Relaxed structures: I4/m Nb5Se4(100) on Pmc21 AlGaN2(010) [wurtzite (10-10)]

3 cells of Nb5Se4(100) on 6 of AlGaN2(010), with [010] along [100]; the film is strained by −1.5% and −4.8% in the plane and +3.6% along its normal. The learned potential PET-MAD placed the film on the substrate, for up to three pairs of terminations. DFT then relaxed up to 6 Å on each side of the interface, with the rest of the substrate held and the rest of the film rigid, and the same atoms of each slab alone.

The interface (48 Al, 48 Ga, 96 N, 45 Nb and 36 Se atoms), relaxed in r2SCAN+rVV10:
273
Lattice="9.4244 0 0 0 10.1755 0 0 0 51.2" pbc="T T F"
N 0 1.965 6.573
N 3.142 1.965 6.573
N 6.283 1.965 6.573
N 0 7.053 6.573
N 3.142 7.053 6.573
N 6.283 7.053 6.573
Ga 0 0.17 6.786
Ga 3.141 0.17 6.786
Ga 6.282 0.17 6.786
Ga 0 5.258 6.786
Ga 3.141 5.258 6.786
Ga 6.282 5.258 6.786
Al 1.572 2.531 7.335
Al 4.713 2.531 7.335
Al 7.855 2.531 7.335
Al 1.572 7.619 7.335
Al 4.713 7.619 7.335
Al 7.855 7.619 7.335
N 1.571 4.422 7.441
N 4.713 4.422 7.441
N 7.854 4.422 7.441
N 1.571 9.51 7.441
N 4.713 9.51 7.441
N 7.854 9.51 7.441
N 1.57 1.895 9.177
N 4.712 1.895 9.177
N 7.853 1.895 9.177
N 1.57 6.983 9.177
N 4.712 6.983 9.177
N 7.853 6.983 9.177
Al 1.571 0.012 9.261
Al 4.712 0.012 9.261
Al 7.854 0.012 9.261
Al 1.571 5.1 9.261
Al 4.712 5.1 9.261
Al 7.854 5.1 9.261
Ga 0 2.53 10.104
Ga 3.141 2.53 10.104
Ga 6.282 2.53 10.104
N 0 4.499 10.086
N 3.141 4.499 10.086
N 6.282 4.499 10.086
Ga 0 7.618 10.104
Ga 3.141 7.618 10.104
Ga 6.282 7.618 10.104
N 0 9.587 10.086
N 3.141 9.587 10.086
N 6.282 9.587 10.086
Ga 0 0.002 11.944
Ga 3.141 0.002 11.944
Ga 6.283 0.002 11.944
Ga 0 5.09 11.944
Ga 3.141 5.09 11.944
Ga 6.283 5.09 11.944
N 0 1.963 11.973
N 3.141 1.963 11.973
N 6.283 1.963 11.973
N 0 7.051 11.973
N 3.141 7.051 11.973
N 6.283 7.051 11.973
Al 1.571 2.544 12.845
Al 4.712 2.544 12.845
Al 7.854 2.544 12.845
Al 1.571 7.632 12.845
Al 4.712 7.632 12.845
Al 7.854 7.632 12.845
N 1.571 4.433 12.883
N 4.712 4.433 12.883
N 7.854 4.433 12.883
N 1.571 9.52 12.883
N 4.712 9.52 12.883
N 7.854 9.52 12.883
Al 1.571 0 14.648
Al 4.712 0 14.648
Al 7.854 0 14.648
N 1.571 1.889 14.61
N 4.712 1.889 14.61
N 7.854 1.889 14.61
Al 1.571 5.088 14.648
Al 4.712 5.088 14.648
Al 7.854 5.088 14.648
N 1.571 6.976 14.61
N 4.712 6.976 14.61
N 7.854 6.976 14.61
Ga 0 2.546 15.549
Ga 3.141 2.546 15.549
Ga 6.283 2.546 15.549
N 0 4.507 15.52
N 3.141 4.507 15.52
N 6.283 4.507 15.52
Ga 0 7.634 15.549
Ga 3.141 7.634 15.549
Ga 6.283 7.634 15.549
N 0 9.595 15.52
N 3.141 9.595 15.52
N 6.283 9.595 15.52
Ga 0 0.002 17.379
Ga 3.141 0.002 17.379
Ga 6.283 0.002 17.379
N 0 1.963 17.408
N 3.141 1.963 17.408
N 6.283 1.963 17.408
Ga 0 5.09 17.379
Ga 3.141 5.09 17.379
Ga 6.283 5.09 17.379
N 0 7.051 17.408
N 3.141 7.051 17.408
N 6.283 7.051 17.408
Al 1.571 2.544 18.28
Al 4.712 2.544 18.28
Al 7.854 2.544 18.28
N 1.571 4.433 18.318
N 4.712 4.433 18.318
N 7.854 4.433 18.318
Al 1.571 7.632 18.28
Al 4.712 7.632 18.28
Al 7.854 7.632 18.28
N 1.571 9.52 18.318
N 4.712 9.52 18.318
N 7.854 9.52 18.318
N 1.571 1.889 20.045
N 4.712 1.889 20.045
N 7.854 1.889 20.045
N 1.571 6.976 20.045
N 4.712 6.976 20.045
N 7.854 6.976 20.045
Al 1.571 0 20.083
Al 4.712 0 20.083
Al 7.854 0 20.083
Al 1.571 5.088 20.083
Al 4.712 5.088 20.083
Al 7.854 5.088 20.083
Ga 0 2.546 20.984
Ga 3.141 2.546 20.984
Ga 6.283 2.546 20.984
N 0 4.507 20.955
N 3.141 4.507 20.955
N 6.283 4.507 20.955
Ga 0 7.634 20.984
Ga 3.141 7.634 20.984
Ga 6.283 7.634 20.984
N 0 9.595 20.955
N 3.141 9.595 20.955
N 6.283 9.595 20.955
Ga 3.15 -0.001 22.804
N 3.147 1.954 22.832
Ga 3.147 5.095 22.802
Ga 6.274 5.083 22.813
Ga 9.421 5.076 22.827
N 0.011 7.044 22.842
N 6.271 7.047 22.827
N 3.137 7.051 22.844
Ga 0.001 10.168 22.828
Ga 6.273 10.173 22.818
N 0.022 1.961 22.86
N 6.269 1.96 22.851
Al 4.686 2.546 23.712
Al 7.855 2.545 23.678
Al 1.611 2.55 23.72
N 1.602 4.438 23.733
N 7.832 4.426 23.721
Al 1.571 7.64 23.718
Al 4.708 7.64 23.687
Al 7.853 7.643 23.67
N 1.602 9.524 23.735
N 7.838 9.53 23.724
N 4.693 4.435 23.755
N 4.695 9.526 23.764
N 7.829 6.948 25.411
N 1.649 1.875 25.52
N 4.687 1.868 25.506
N 7.851 1.85 25.498
Al 1.551 5.076 25.515
Al 4.746 5.069 25.54
Al 7.821 5.073 25.549
N 1.581 6.963 25.521
N 4.724 6.96 25.471
Al 1.555 10.152 25.52
Al 7.839 10.126 25.567
Al 4.75 10.154 25.564
Ga 0.028 2.635 26.163
Ga 6.274 2.663 26.168
N 9.411 4.464 26.189
Ga 6.314 7.738 26.228
N 0.005 9.529 26.209
Ga 9.381 7.672 26.349
N 6.264 4.473 26.368
Ga 3.165 7.581 26.378
N 6.27 9.564 26.377
N 3.146 4.563 26.458
N 3.145 9.548 26.467
Ga 3.188 2.405 26.673
Nb 3.213 4.669 28.431
Se 8.443 7.176 28.53
Nb 3.158 9.649 28.509
Se 0.821 0.376 28.552
Se 0.874 3.817 28.695
Se 4.025 7.157 28.799
Nb 2.953 2.08 29.492
Nb 0.16 5.677 30.319
Nb 0.119 8.743 30.297
Nb 0.113 2.032 30.416
Se 4.646 0.225 30.573
Se 4.64 3.952 30.59
Nb 2.264 7.184 30.828
Nb 1.964 0.288 31.307
Nb 1.96 3.885 31.314
Se 8.532 3.846 31.935
Se 8.226 7.183 31.917
Se 8.491 0.312 31.96
Nb 3.775 2.087 32.474
Nb 3.753 5.562 32.648
Nb 3.748 8.765 32.633
Nb 0.679 2.076 33.211
Nb 0.684 5.647 33.194
Nb 0.683 8.695 33.182
Se 6.09 2.079 33.591
Se 6.089 5.479 33.596
Se 6.081 8.848 33.596
Se 2.473 0.374 34.06
Se 2.465 3.785 34.071
Se 2.48 7.17 34.243
Nb 7.896 0.348 34.483
Nb 7.904 3.797 34.473
Nb 7.911 7.168 34.527
Nb 4.806 0.382 35.164
Nb 4.806 3.773 35.164
Nb 4.806 7.165 35.164
Se 0.022 2.071 35.853
Se 0.022 5.463 35.853
Se 0.022 8.855 35.853
Nb 6.68 2.076 36.431
Nb 6.68 5.468 36.431
Nb 6.68 8.86 36.431
Se 3.917 2.084 37.015
Se 3.917 5.476 37.015
Se 3.917 8.868 37.015
Nb 8.554 0.38 37.701
Nb 8.554 3.772 37.701
Nb 8.554 7.163 37.701
Nb 5.444 0.383 38.408
Nb 5.444 3.775 38.408
Nb 5.444 7.167 38.408
Se 1.494 0.381 38.687
Se 1.494 3.773 38.687
Se 1.494 7.165 38.687
Se 7.209 2.079 39.273
Se 7.209 5.47 39.273
Se 7.209 8.862 39.273
Nb 3.318 2.077 39.576
Nb 3.318 5.468 39.576
Nb 3.318 8.86 39.576
Nb 0.115 2.076 40.249
Nb 0.115 5.468 40.249
Nb 0.115 8.86 40.249
Se 4.74 0.382 41.086
Se 4.74 3.774 41.086
Se 4.74 7.166 41.086
Nb 2.023 0.377 41.407
Nb 2.023 3.769 41.407
Nb 2.023 7.16 41.407
Se 8.856 0.383 42.207
Se 8.856 3.775 42.207
Se 8.856 7.166 42.207
Nb 3.659 2.075 42.924
Nb 3.659 5.467 42.924
Nb 3.659 8.859 42.924
Nb 1.18 2.08 43.458
Nb 1.18 5.472 43.458
Nb 1.18 8.864 43.458
Se 2.786 0.383 44.832
Se 2.786 3.774 44.832
Se 2.786 7.166 44.832

The strained slab of I4/m Nb5Se4(100) alone (45 Nb and 36 Se atoms), relaxed in r2SCAN+rVV10:
81
Lattice="9.4244 0 0 0 10.1755 0 0 0 30.24" pbc="T T F"
Se 0.834 0.422 6.744
Se 0.834 3.814 6.744
Se 0.834 7.205 6.744
Nb 2.415 2.118 8.135
Nb 2.415 5.51 8.135
Nb 2.415 8.901 8.135
Nb 9.375 2.118 8.638
Nb 9.375 5.51 8.638
Nb 9.375 8.901 8.638
Se 4.21 0.422 9.32
Se 4.21 3.814 9.32
Se 4.21 7.205 9.32
Nb 1.552 0.422 10.119
Nb 1.552 3.813 10.119
Nb 1.552 7.205 10.119
Se 8.23 0.422 10.467
Se 8.23 3.813 10.467
Se 8.23 7.205 10.467
Nb 3.453 2.118 11.278
Nb 3.453 5.51 11.278
Nb 3.453 8.902 11.278
Nb 0.251 2.117 11.956
Nb 0.251 5.509 11.956
Nb 0.251 8.901 11.956
Se 5.772 2.118 12.29
Se 5.772 5.51 12.29
Se 5.772 8.902 12.29
Se 2.101 0.422 12.855
Se 2.101 3.814 12.855
Se 2.101 7.205 12.855
Nb 7.572 0.421 13.145
Nb 7.572 3.813 13.145
Nb 7.572 7.205 13.145
Nb 4.444 0.424 13.854
Nb 4.444 3.815 13.854
Nb 4.444 7.207 13.854
Se 9.085 2.113 14.542
Se 9.085 5.505 14.542
Se 9.085 8.897 14.542
Nb 6.318 2.118 15.12
Nb 6.318 5.51 15.12
Nb 6.318 8.902 15.12
Se 3.555 2.126 15.705
Se 3.555 5.518 15.705
Se 3.555 8.91 15.705
Nb 8.193 0.422 16.391
Nb 8.193 3.814 16.391
Nb 8.193 7.205 16.391
Nb 5.083 0.425 17.098
Nb 5.083 3.817 17.098
Nb 5.083 7.209 17.098
Se 1.133 0.423 17.376
Se 1.133 3.815 17.376
Se 1.133 7.207 17.376
Se 6.847 2.12 17.963
Se 6.847 5.512 17.963
Se 6.847 8.904 17.963
Nb 2.956 2.119 18.265
Nb 2.956 5.51 18.265
Nb 2.956 8.902 18.265
Nb 9.178 2.118 18.939
Nb 9.178 5.51 18.939
Nb 9.178 8.901 18.939
Se 4.378 0.424 19.776
Se 4.378 3.816 19.776
Se 4.378 7.207 19.776
Nb 1.661 0.419 20.096
Nb 1.661 3.811 20.096
Nb 1.661 7.202 20.096
Se 8.494 0.424 20.897
Se 8.494 3.816 20.897
Se 8.494 7.208 20.897
Nb 3.298 2.117 21.613
Nb 3.298 5.509 21.613
Nb 3.298 8.901 21.613
Nb 0.818 2.122 22.148
Nb 0.818 5.513 22.148
Nb 0.818 8.905 22.148
Se 2.424 0.424 23.521
Se 2.424 3.816 23.521
Se 2.424 7.208 23.521
